Relaxed structures from a DFT study of a free-standing (100) film of 5 cation layers cut from cubic (Fm-3m) HfO2; bare

They can include metastable forms, forms that only their symmetry keeps from distorting, and reference structures, such as a clean host or a free molecule. Many lattices were held, and may come from another functional. Learned potentials proposed many of the starting structures, and made any amorphous part.

A film (10 Hf and 20 O atoms), relaxed in r2SCAN+rVV10:
30
Lattice="5.0398 0 0 0 5.0398 0 0 0 26.4" pbc="T T F"
O 3.624 1.545 7.005
O 1.103 4.066 7.003
Hf 4.865 0.303 7.937
Hf 2.344 2.824 7.935
O 1.171 1.478 8.857
O 3.691 3.996 8.858
O 3.777 1.391 9.639
O 1.255 3.913 9.638
Hf 2.64 0.007 10.599
Hf 0.12 2.528 10.597
O 1.372 1.284 11.578
O 3.891 3.802 11.579
O 3.897 1.272 12.21
O 1.378 3.793 12.209
Hf 2.619 2.517 13.2
Hf 0.099 5.037 13.202
O 1.377 1.243 14.192
O 3.897 3.761 14.193
O 3.892 1.229 14.824
O 1.372 3.751 14.823
Hf 0.123 2.503 15.804
Hf 2.642 5.023 15.805
O 1.263 1.124 16.764
O 3.782 3.642 16.765
O 3.701 1.041 17.543
O 1.181 3.563 17.542
Hf 2.36 2.221 18.463
Hf 4.88 4.74 18.464
O 1.118 0.978 19.396
O 3.638 3.498 19.397

A film (10 Hf and 20 O atoms), relaxed in r2SCAN+rVV10 with its symmetry held:
30
Lattice="5.0398 0 0 0 5.0398 0 0 0 26.2" pbc="T T F"
O 1.26 1.26 6.997
O 3.78 3.78 6.997
Hf 0 0 7.967
Hf 2.52 2.52 7.967
O 3.78 1.26 8.958
O 1.26 3.78 8.958
O 1.26 1.26 9.511
O 3.78 3.78 9.511
Hf 2.52 0 10.559
Hf 0 2.52 10.559
O 3.78 1.26 11.725
O 1.26 3.78 11.725
O 1.26 1.26 11.915
O 3.78 3.78 11.915
Hf 0 0 13.1
Hf 2.52 2.52 13.1
O 1.26 1.26 14.285
O 3.78 3.78 14.285
O 3.78 1.26 14.475
O 1.26 3.78 14.475
Hf 2.52 0 15.641
Hf 0 2.52 15.641
O 1.26 1.26 16.689
O 3.78 3.78 16.689
O 3.78 1.26 17.242
O 1.26 3.78 17.242
Hf 0 0 18.233
Hf 2.52 2.52 18.233
O 1.26 1.26 19.203
O 3.78 3.78 19.203

A film (10 Hf and 20 O atoms), relaxed in r2SCAN+rVV10:
30
Lattice="5.0398 0 0 0 5.0398 0 0 0 26.6" pbc="T T F"
O 3.754 3.814 7.025
O 1.045 1.348 7.282
Hf 2.49 2.625 7.979
Hf 4.919 5.038 8.17
O 3.348 1.07 8.84
O 1.202 3.708 9.105
O 3.693 3.675 9.573
O 0.696 0.987 10.035
Hf 2.477 5.022 10.542
Hf 4.924 2.643 10.861
O 3.072 1.724 11.398
O 1.267 3.937 11.88
O 3.777 4.162 12.081
O 0.32 1.772 12.693
Hf 2.438 2.618 13.139
Hf 0.086 4.943 13.461
O 2.205 0.75 13.906
O 3.788 3.4 14.519
O 1.258 3.625 14.719
O 4.493 0.798 15.202
Hf 2.64 4.919 15.738
Hf 0.047 2.539 16.058
O 1.829 1.535 16.564
O 3.871 3.887 17.027
O 1.322 3.853 17.494
O 4.217 1.452 17.76
Hf 2.645 2.523 18.43
Hf 0.034 4.936 18.621
O 1.479 1.173 19.317
O 3.81 3.747 19.575
